Relaxed structures: Mo0.25W0.75Se2 on MoSSe

In the stack, the two sheets are strained by up to about 3% to share a cell.

The stack (Mo16S13Se37W9), relaxed in r2SCAN+rVV10:
75
Lattice="11.5677 0 0 -5.7839 10.0179 0 0 0 24.0839" pbc="T T F"
S 6.675 0.257 6.989
S 3.56 1.027 6.989
S 0.445 1.798 6.989
S 8.899 2.569 6.989
S 5.784 3.339 6.99
S 2.669 4.109 6.989
S -0.445 4.88 6.99
S 8.008 5.652 6.989
S 4.893 6.422 6.989
S 1.78 7.192 6.99
S -1.335 7.964 6.99
S -4.449 8.733 6.989
S 4.004 9.504 6.989
Mo -0.001 0 8.519
Mo 8.453 0.77 8.522
Mo 5.339 1.542 8.523
Mo 2.224 2.312 8.521
Mo -0.891 3.083 8.522
Mo 7.564 3.853 8.523
Mo 4.45 4.623 8.522
Mo 1.335 5.394 8.522
Mo -1.779 6.166 8.522
Mo 6.675 6.935 8.52
Mo 3.56 7.705 8.521
Mo 0.446 8.477 8.522
Mo -2.669 9.249 8.52
Se 6.673 0.256 10.23
Se 3.557 1.031 10.227
Se 0.441 1.799 10.224
Se 8.897 2.567 10.229
Se 5.785 3.34 10.23
Se 2.668 4.11 10.23
Se -0.445 4.881 10.23
Se 8.013 5.653 10.227
Se 4.898 6.42 10.225
Se 1.781 7.19 10.229
Se -1.334 7.967 10.227
Se -4.449 8.735 10.219
Se 4.002 9.5 10.223
Se 4.168 0.168 13.768
Se 9.948 0.174 13.768
Se 1.279 1.842 13.766
Se 7.058 1.839 13.761
Se -1.617 3.51 13.766
Se 4.165 3.509 13.762
Se 1.275 5.178 13.76
Se 7.055 5.178 13.764
Se -1.621 6.845 13.763
Se 4.162 6.851 13.77
Se -4.51 8.515 13.771
Se 1.273 8.522 13.762
Mo 0.311 0.171 15.42
W 6.102 0.17 15.418
W 3.199 1.846 15.419
W 8.982 1.834 15.419
W 0.318 3.51 15.418
Mo 6.094 3.509 15.419
W -2.586 5.185 15.418
W 3.197 5.172 15.417
Mo 0.31 6.848 15.418
W 6.1 6.848 15.419
W -2.585 8.511 15.419
W 3.197 8.525 15.419
Se 4.166 0.17 17.07
Se 9.948 0.17 17.074
Se 1.275 1.841 17.074
Se 7.059 1.838 17.073
Se -1.618 3.509 17.069
Se 4.164 3.509 17.073
Se 1.275 5.178 17.073
Se 7.059 5.181 17.074
Se -1.619 6.848 17.073
Se 4.166 6.849 17.07
Se -4.509 8.517 17.074
Se 1.275 8.52 17.073
